Relaxed structures: amorphous Sb56Si13Te31

A learned potential made each cell by melting and quenching, and DFT then relaxed it at 0 K.

A cell of the glass, with its volume free (Sb56Si13Te31), relaxed in r2SCAN+rVV10:
100
Lattice="14.898 0 0 0 14.898 0 0 0 14.898" pbc="T T T"
Sb 2.7 12.683 0.016
Sb 2.253 8.516 0.191
Sb 5.642 0.736 0.362
Sb 12.6 0.703 0.461
Te 1.336 1.673 0.624
Sb 7.754 11.542 0.628
Sb 14.137 11.728 0.84
Sb 10.176 5.232 0.865
Te 6.216 7.333 0.931
Sb 8.139 14.364 0.915
Sb 13.053 5.105 1.19
Sb 11.38 8.869 1.159
Si 9.324 2.89 1.607
Sb 4.021 10.709 1.761
Sb 6.683 3.08 1.882
Sb 10.324 11.522 1.947
Sb 0.869 13.773 2.123
Sb 13.852 9.454 2.601
Sb 1.97 5.667 2.697
Sb 4.207 7.578 2.902
Sb 4.807 14.472 2.887
Si 12.396 1.154 2.98
Sb 9.068 7.558 3.075
Sb 6.262 11.926 3.111
Sb 3.479 3.291 3.159
Si 10.208 1.676 3.445
Sb 13.833 3.281 3.355
Si 8.564 0.036 3.466
Te 2.071 11.562 3.651
Sb 7.958 5.058 4.168
Sb 6.569 1.45 4.271
Te 13.318 14.185 4.377
Sb 2.107 1.044 4.479
Te 13.882 6.982 4.589
Sb 12.159 10.725 4.587
Si 5.693 6.246 4.659
Te 8.998 13.036 5.065
Te 8.03 9.294 5.182
Sb 11.02 8.066 5.26
Sb 12.133 4.503 5.43
Te 4.15 4.502 5.653
Te 10.188 2.403 5.856
Te 2.713 8.575 5.883
Si 0.212 8.457 6.238
Te 4.614 13.149 6.355
Sb 0.095 0.823 6.531
Si 13.986 10.499 6.458
Sb 4.092 1.051 6.623
Sb 6.472 7.568 6.794
Sb 8.625 5.634 6.934
Sb 0.813 12.377 6.904
Sb 8.383 14.599 7.422
Sb 13.706 3.426 7.614
Sb 1.137 5.079 7.859
Sb 2.861 10.545 7.94
Te 10.328 10.913 7.883
Si 14.871 7.38 8.284
Sb 6.89 3.774 8.373
Si 12.711 10.153 8.38
Te 12.327 14.727 8.61
Te 2.154 0.998 8.659
Te 12.368 7.628 8.706
Te 6.462 10.743 8.793
Si 10.214 13.289 8.751
Sb 6.039 13.483 8.806
Sb 0.159 13.167 9.686
Te 8.333 7.641 9.798
Te 8.822 2.257 9.853
Te 4.339 6.408 9.927
Te 1.315 8.871 9.857
Te 12.216 4.231 10.008
Si 6.799 5.705 10.204
Sb 1.061 3.733 10.422
Te 4.68 2.21 10.681
Sb 13.752 10.72 10.681
Te 2.624 12.192 10.863
Si 10.16 13.305 11.078
Si 3.453 4.394 11.238
Sb 11.834 0.499 11.354
Sb 7.671 10.356 11.483
Sb 14.123 5.622 11.624
Te 11.057 11.099 11.858
Te 7.819 13.39 12.012
Sb 7.144 2.233 12.199
Sb 10.749 7.334 12.157
Te 7.2 5.04 12.623
Te 14.201 14.126 12.605
Sb 3.695 14.166 12.637
Sb 1.435 1.176 12.784
Sb 10.569 4.418 12.988
Te 5.207 10.527 12.954
Sb 4.601 7.798 13.485
Sb 13.293 3.619 13.606
Sb 0.972 10.743 13.579
Te 3.672 4.522 13.78
Te 12.978 8.303 13.783
Te 8.776 8.385 13.813
Sb 9.852 1.365 14.421
Sb 11.738 12.885 14.731
Sb 1.275 5.738 14.782

A cell of the glass, with its volume free (Sb56Si13Te31), relaxed in r2SCAN+rVV10:
100
Lattice="14.8866 0 0 0 14.8866 0 0 0 14.8866" pbc="T T T"
Si 9.622 9.634 0.173
Sb 6.509 0.885 0.498
Sb 2.545 6.89 0.782
Sb 6.467 5.086 1.068
Si 2.013 14.665 1.282
Te 13.168 5.229 1.626
Sb 10.358 13.552 1.559
Sb 1.224 2.25 1.663
Sb 5.724 9.069 1.707
Te 1.339 9.317 1.842
Sb 0.103 12.937 1.795
Te 7.6 12.267 1.91
Te 13.075 0.083 2.294
Sb 10.613 2.989 2.357
Si 9.116 10.325 2.384
Te 4.166 13.811 2.538
Sb 4.676 6.625 2.769
Sb 11.992 7.593 2.75
Sb 8.787 5.305 2.86
Te 4.292 2.827 3.098
Te 9.005 0.757 3.204
Sb 0.631 5.648 3.163
Sb 11.342 11.389 3.331
Sb 3.6 10.258 3.503
Te 7.848 8.617 3.758
Si 3.765 0.657 4.32
Sb 14.445 8.041 4.336
Sb 1.602 12.476 4.496
Sb 11.715 3.669 4.935
Sb 11.411 0.298 5.147
Te 1.374 0.451 5.118
Te 7.438 4.219 5.126
Sb 0.557 3.526 5.195
Sb 10.921 6.478 5.214
Sb 3.376 4.233 5.351
Te 2.699 8.311 5.41
Sb 9.991 12.654 5.567
Sb 14.3 11.128 5.788
Te 5.628 11.195 5.83
Te 5.438 0.538 6.204
Si 9.537 3.451 6.374
Te 13.315 6.723 6.737
Te 9.243 0.965 6.992
Sb 3.4 12.437 7.103
Si 4.181 2.514 7.158
Te 13.47 0.438 7.277
Sb 4.47 6.802 7.268
Te 8.001 8.136 7.262
Sb 1.559 10.223 7.615
Si 13.51 12.842 7.584
Si 6.409 9.954 7.931
Sb 0.359 4.128 8.057
Te 11.492 9.463 8.051
Sb 11.047 12.283 8.242
Te 5.891 3.848 8.518
Te 9.834 4.86 8.463
Te 1.903 6.403 8.518
Sb 2.328 2.112 8.969
Te 7.368 11.862 9.234
Te 4.596 8.836 9.282
Te 0.271 12.386 9.507
Sb 14.182 8.73 9.595
Sb 11.627 2.883 9.733
Sb 9.474 8.222 9.744
Sb 9.041 1.569 9.872
Sb 3.166 14.005 10.29
Si 4.128 3.456 10.373
Sb 5.965 14.772 10.792
Te 12.815 0.02 10.929
Sb 13.049 6.363 10.883
Sb 9.086 10.667 11.177
Sb 13.206 10.998 11.16
Sb 6.77 6.074 11.386
Te 1.576 8.532 11.553
Te 3.699 11.522 11.577
Sb 10.105 14.379 11.661
Te 3.996 5.601 11.784
Si 5.293 2.108 11.866
Sb 7.577 3.346 11.877
Si 1.636 0.18 12.286
Sb 1.037 2.767 12.374
Te 11.403 3.804 12.377
Sb 11.535 8.308 12.372
Sb 0.164 6.466 12.982
Sb 0.399 10.627 13.134
Sb 14.273 14.113 13.309
Sb 6.857 13.659 13.367
Sb 7.474 10.089 13.583
Sb 10.683 1.344 13.787
Te 4.147 8.451 13.947
Si 4.455 1.677 13.996
Sb 7.311 7.162 13.992
Sb 4.36 12.425 14.146
Si 3.046 14.687 14.074
Sb 13.634 8.632 14.424
Te 11.412 11.292 14.367
Sb 14.052 1.89 14.518
Sb 8.377 2.897 14.535
Sb 2.819 3.614 14.531
Sb 10.165 7.063 14.605

A cell of the glass, with its volume free (Sb56Si13Te31), relaxed in r2SCAN+rVV10:
100
Lattice="14.814 0 0 0 14.814 0 0 0 14.814" pbc="T T T"
Te 6.238 2.655 0.141
Sb 2.061 0.506 0.428
Sb 3.802 6.98 0.485
Sb 10.52 1.714 0.81
Sb 14.786 11.22 0.813
Sb 6.664 9.631 0.912
Sb 7.607 6.861 1.102
Te 4.453 14.223 1.372
Sb 9.152 11 1.535
Sb 11.335 5.943 1.622
Te 1.072 7.135 1.812
Sb 9.185 3.969 1.967
Te 3.162 10.637 2.073
Sb 0.079 14.097 2.171
Te 11.787 13.019 2.334
Sb 13.655 1.865 2.602
Te 1.511 2.931 2.742
Si 9.948 14.781 2.678
Te 5.001 5.383 2.82
Sb 7.753 13.234 2.824
Te 12.501 9.275 3.239
Si 2.464 8.573 3.355
Si 10.002 9.65 3.61
Te 6.707 2.207 3.828
Te 9.206 7.262 3.885
Sb 4.703 0.213 4.043
Si 4.402 7.389 4.193
Sb 12.675 4.651 4.258
Te 6.295 9.139 4.283
Sb 4.695 11.476 4.263
Te 1.433 13.619 4.585
Si 10.577 1.121 4.706
Sb 9.987 3.686 4.75
Sb 2.308 1.521 5.038
Sb 0.867 9.664 5.069
Sb 13.175 0.846 5.325
Sb 12.323 7.359 5.392
Si 8.23 12.841 5.402
Si 9.73 11.016 5.562
Sb 11.998 12.183 5.925
Te 0.322 7.028 5.95
Si 8.988 0.116 6.17
Te 13.814 3.358 6.524
Si 4.526 6.701 6.454
Sb 7.09 1.854 6.606
Sb 3.08 10.78 6.568
Te 3.357 4.457 6.727
Te 7.001 6.213 6.853
Sb 6.383 12.272 7.165
Sb 4.91 14.788 7.254
Te 9.044 9.569 7.544
Sb 13.075 10.01 7.526
Si 3.907 8.611 7.732
Sb 0.238 12.085 7.953
Sb 10.662 6.351 8.241
Si 11.452 12.834 8.389
Te 10.791 3.532 8.513
Te 9.643 14.67 8.626
Te 1.566 1.631 8.721
Sb 13.499 14.332 8.889
Sb 1.704 8.334 9.108
Sb 13.317 7.107 9.28
Sb 4.064 3.808 9.394
Sb 6.611 5.419 9.515
Sb 5.817 9.007 9.49
Sb 10.943 10.493 9.496
Sb 0.331 4.885 9.615
Sb 5.628 1.264 9.787
Sb 7.251 13.165 9.852
Sb 8.458 3.161 10.062
Te 4.658 11.519 10.257
Sb 1.344 11.043 10.423
Sb 13.181 2.981 10.722
Sb 9.617 7.271 10.85
Si 1.577 0.892 11.076
Sb 3.454 7.297 11.086
Sb 0.029 13.622 11.438
Te 13.655 10.384 11.667
Te 11.063 0.407 11.859
Te 3.931 0.451 11.936
Sb 12.325 7.289 11.965
Sb 9.001 12.089 12.054
Sb 1.057 6.056 12.197
Te 9.428 4.752 12.327
Si 12.079 4.73 12.368
Te 0.364 2.398 12.763
Sb 5.145 3.953 12.771
Sb 7.346 9.743 12.777
Sb 4.952 11.274 13.113
Te 6.137 6.594 13.311
Sb 2.993 9.068 13.271
Sb 8.557 1.468 13.479
Sb 13.124 14.569 13.621
Te 7.384 13.684 13.746
Sb 0.152 8.84 13.881
Te 1.754 12.697 13.906
Sb 2.617 4.539 14.142
Sb 12.254 11.907 14.361
Te 10.051 7.678 14.613
Te 13.042 4.411 14.676

A cell of the glass, with its volume free (Sb56Si13Te31), relaxed in r2SCAN+rVV10:
100
Lattice="14.9469 0 0 0 14.9469 0 0 0 14.9469" pbc="T T T"
Te 13.022 0.839 0.057
Te 5.672 1.365 0.198
Si 1.18 3.484 0.556
Te 1.828 14.508 0.842
Si 7.318 3.125 0.927
Sb 14.115 5.054 1.108
Sb 9.92 3.129 1.368
Sb 9.134 6.025 1.549
Sb 8.641 9.421 1.656
Sb 4.122 10.695 1.814
Te 14.714 11.235 1.857
Te 9.432 14.557 1.919
Sb 1.28 7.155 2.06
Te 2.928 3.361 2.333
Si 12.359 8.37 2.286
Sb 12.003 12.329 2.295
Sb 6.788 11.692 2.417
Sb 12.993 0.669 2.845
Si 10.824 10.042 2.9
Si 0.642 0.098 3.03
Si 14.514 8.973 2.982
Te 5.321 14.539 3.216
Te 6.622 3.713 3.338
Te 11.497 6.243 3.255
Sb 3.651 6.818 3.703
Si 7.83 14.866 3.777
Sb 13.723 3.199 4.045
Sb 1.504 2.175 4.436
Sb 3.629 9.587 4.476
Sb 7.126 7.204 4.62
Sb 0.824 12.911 4.576
Si 7.827 2.004 4.792
Sb 14.669 6.272 5.104
Te 10.106 2.97 5.217
Te 10.455 9.966 5.401
Sb 4.529 12.947 5.437
Te 14.633 9.126 5.492
Te 8.63 13.328 5.554
Sb 13.048 13.361 5.559
Te 6.233 9.625 5.714
Sb 9.731 7.291 5.947
Sb 2.376 5.637 6.085
Sb 13.664 1.29 6.38
Te 2.417 14.48 6.443
Te 6.014 5.396 6.56
Te 6.273 1.781 6.771
Sb 12.958 5.414 7.272
Sb 6.526 13.942 7.326
Sb 2.551 8.135 7.486
Sb 11.216 2.16 7.762
Te 0.143 3.797 8.337
Sb 13.543 12.287 8.315
Sb 1.408 11.612 8.446
Sb 8.394 7.885 8.532
Sb 13.266 7.988 8.546
Sb 5.1 7.232 8.605
Te 3.455 2.881 8.94
Te 10.323 14.68 8.887
Sb 10.111 10.127 9.043
Sb 14.576 14.894 9.083
Sb 4.045 0.004 9.319
Te 9.882 5.669 9.575
Te 4.757 10.492 9.681
Sb 0.89 7.52 9.792
Sb 8.162 1.423 9.917
Te 8.301 11.964 10.341
Sb 3.746 5.392 10.457
Si 1.057 10.039 10.522
Sb 1.77 13.634 10.563
Sb 6.01 3.669 10.773
Sb 12.109 6.843 10.921
Sb 14.862 4.123 11.206
Sb 6.168 14.642 11.248
Sb 12.125 3.169 11.266
Si 6.622 10.382 11.441
Sb 13.08 0.439 11.493
Si 3.146 10.12 11.603
Sb 12.218 11.655 11.55
Sb 10.654 9.207 11.681
Te 7.323 8.033 11.812
Sb 0.82 1.469 12.058
Sb 8.279 4.616 12.462
Te 14.703 10.863 12.542
Sb 4.631 1.811 12.551
Te 9.065 1.857 12.625
Sb 3.685 7.936 12.958
Te 3.474 12.118 13.137
Si 5.776 11.129 13.531
Sb 14.895 6.425 13.573
Te 2.438 4.751 13.744
Sb 10.458 6.462 13.941
Sb 9.026 10.82 14.112
Sb 11.89 3.933 14.22
Te 11.33 12.499 14.281
Sb 1.415 8.718 14.561
Si 0.506 1.411 14.656
Te 6.516 5.207 14.719
Te 12.525 8.385 14.703
Sb 7.181 12.943 14.77
Sb 5.543 8.927 14.921

A cell of the glass, with its volume free (Sb56Si13Te31), relaxed in r2SCAN+rVV10:
100
Lattice="14.7866 0 0 0 14.7866 0 0 0 14.7866" pbc="T T T"
Sb 5.206 6.193 0.028
Sb 0.727 1.98 0.233
Te 10.209 2.84 0.317
Sb 2.896 4.137 0.261
Sb 13.366 10.176 0.516
Sb 4.075 0.114 0.98
Sb 4.077 8.715 1.148
Sb 12.27 12.783 1.288
Sb 7.552 2.981 1.606
Sb 9.079 8.391 1.557
Te 9.494 11.282 1.566
Te 13.845 3.71 1.834
Sb 1.549 7.351 1.825
Sb 10.897 5.047 1.913
Sb 6.304 13.329 1.971
Te 14.651 14.358 2.101
Te 2.567 11.46 2.269
Te 8.101 5.608 2.52
Sb 10.604 0.411 2.683
Sb 0.298 9.747 2.868
Te 4.897 4.057 3.177
Sb 3.317 1.702 3.257
Te 12.497 7.684 3.292
Te 5.734 8.067 3.404
Sb 13.19 1.527 3.721
Sb 1.109 5.1 3.787
Sb 8.676 2.048 4.111
Si 7.138 14.756 4.069
Sb 6.715 10.552 4.332
Te 11.948 11.363 4.364
Sb 2.91 12.858 4.698
Si 10.799 13.633 4.826
Si 13.658 6.083 4.85
Sb 4.951 0.664 5.389
Sb 10.092 8.257 5.385
Te 12.039 4.225 5.452
Te 2.924 6.56 5.605
Te 8.404 13.229 5.738
Te 1.118 2.73 5.841
Sb 5.821 3.413 5.875
Sb 8.883 5.615 6.008
Te 4.434 10.896 5.974
Sb 0.844 9.351 6.1
Si 13.745 11.214 6.228
Sb 0.302 13.476 6.176
Te 12.243 14.761 6.576
Sb 6.385 6.949 6.846
Si 13.969 7.431 6.752
Te 7.746 9.488 6.907
Sb 3.255 4.25 7.155
Si 11.87 8.3 7.352
Te 9.7 1.353 7.651
Sb 13.877 3.503 7.809
Te 12.228 10.68 8.225
Sb 3.504 0.283 8.355
Te 5.697 13.267 8.438
Te 7.065 2.28 8.499
Si 14.623 5.963 8.482
Sb 2.368 10.457 8.64
Sb 9.499 5.174 8.809
Sb 1.316 13.17 8.863
Si 11.15 7.109 9.247
Te 2.102 6.616 9.403
Te 1.296 2.61 9.692
Sb 11.183 2.684 9.715
Sb 7.113 6.719 9.684
Te 12.769 0.173 10.121
Sb 9.306 12.61 10.199
Sb 7.335 0.017 10.441
Sb 0.486 9.211 10.411
Te 13.121 6.161 10.549
Sb 7.119 10.619 10.614
Sb 9.875 8.807 10.726
Sb 4.529 11.947 10.695
Sb 5.571 4.456 10.763
Te 4.69 8.318 11.027
Si 14.619 1.377 11.314
Sb 13.832 11.652 11.301
Sb 3.752 1.337 11.421
Te 9.229 1.924 11.902
Si 4.293 6.21 12.361
Sb 1.879 5.181 12.495
Sb 11.826 9.975 12.508
Te 1.531 14.673 12.543
Sb 9.298 6.608 12.559
Si 10.413 12.179 12.57
Sb 5.527 13.967 12.619
Sb 7.421 3.959 12.915
Sb 1.994 9.157 12.919
Te 13.626 2.853 13.102
Si 7.081 10.599 13.224
Te 11.92 14.009 13.498
Sb 0.556 11.55 13.784
Sb 4.87 2.335 14.001
Sb 0.27 7.099 14.018
Sb 7.372 8.132 14.05
Te 4.849 11.275 14.127
Si 8.684 12.069 14.089
Sb 7.908 14.47 14.635
Sb 11.231 7.224 14.747

A cell of the glass, with its volume free (Sb56Si13Te31), relaxed in r2SCAN+rVV10:
100
Lattice="14.9634 0 0 0 14.9634 0 0 0 14.9634" pbc="T T T"
Sb 14.004 6.497 0.01
Si 14.245 0.098 0.091
Te 5.466 10.678 0.058
Te 4.955 6.862 0.23
Sb 7.206 14.474 0.415
Sb 8.584 4.439 0.502
Si 4.893 13.102 0.525
Sb 12.225 13.454 0.646
Sb 14.015 11.224 0.874
Si 1.345 14.35 1.022
Te 14.766 4.039 1.337
Sb 5.987 3.666 1.436
Te 0.804 8.199 1.477
Te 10.742 8.887 1.769
Sb 8.571 12.361 1.848
Sb 11.704 6.203 1.896
Te 2.346 1.356 2.178
Sb 8.134 7.987 2.449
Si 0.607 12.612 2.44
Sb 6.898 1.231 2.686
Te 11.374 2.143 2.717
Sb 6.278 10.882 2.78
Si 4.383 12.801 2.762
Sb 2.154 6.165 2.999
Sb 4.782 7.376 3.039
Sb 2.543 11.002 3.104
Sb 14.404 1.333 3.169
Te 11.798 12.772 3.463
Sb 8.827 5.434 3.666
Si 9.311 1.232 3.758
Sb 6.003 4.925 4.121
Te 13.242 6.594 4.237
Sb 12.855 9.44 4.259
Sb 9.211 13.626 4.393
Sb 4.426 14.852 4.41
Sb 14.426 13.767 4.595
Te 2.537 3.392 5.008
Sb 14.624 3.243 5.354
Te 1.629 7.34 5.523
Te 8.419 9.913 5.614
Sb 5.781 12.56 5.659
Te 8.816 2.584 5.893
Sb 3.07 11.368 5.935
Sb 9.968 6.73 6.008
Sb 2.158 14.092 6.075
Te 14.62 10.214 6.493
Sb 11.101 9.564 6.587
Si 2.626 5.311 6.672
Sb 11.873 4.877 6.987
Sb 4.929 8.573 6.998
Sb 12.652 12.18 7.02
Sb 7.666 0.339 7.294
Sb 5.108 5.708 7.372
Sb 11.622 1.494 7.511
Sb 0.799 1.855 7.64
Te 4.742 2.151 7.763
Si 7.442 8.913 7.784
Si 3.672 14.795 8.127
Te 10.116 14.103 8.166
Te 5.489 13.048 8.407
Sb 8.487 6.608 8.473
Te 1.026 4.651 8.575
Sb 12.933 6.989 8.691
Sb 2.76 8.656 8.991
Te 13.755 0.697 9.183
Sb 10.563 3.579 9.252
Sb 7.046 2.11 9.506
Te 7.928 10.751 9.466
Si 10.579 7.598 9.72
Sb 12.224 11.454 9.903
Sb 3.657 6.07 10.085
Sb 2.192 12.005 10.195
Si 10.144 9.857 10.273
Te 2.309 14.828 10.263
Sb 12.84 4.8 10.662
Sb 14.062 9.538 10.976
Sb 5.904 0.082 11.229
Si 4.037 9.172 11.19
Te 5.876 7.505 11.338
Te 4.612 11.565 11.618
Sb 10.277 0.143 11.652
Te 4.487 3.641 11.913
Te 8.068 13.376 11.929
Sb 10.792 6.368 12.014
Sb 1.289 6.407 12.178
Sb 11.828 12.818 12.489
Te 14.319 14.273 12.53
Te 0.969 2.564 12.683
Te 9.862 10.023 12.802
Sb 0.628 11.378 12.762
Sb 8.234 3.026 12.974
Sb 12.307 8.569 13.119
Te 2.434 8.826 13.161
Te 11.946 3.104 13.466
Sb 5.767 1.752 13.626
Sb 2.625 4.514 13.927
Te 2.898 13.804 14.056
Sb 10.006 1.168 14.322
Si 14.154 2.392 14.454
Sb 7.735 7.069 14.691
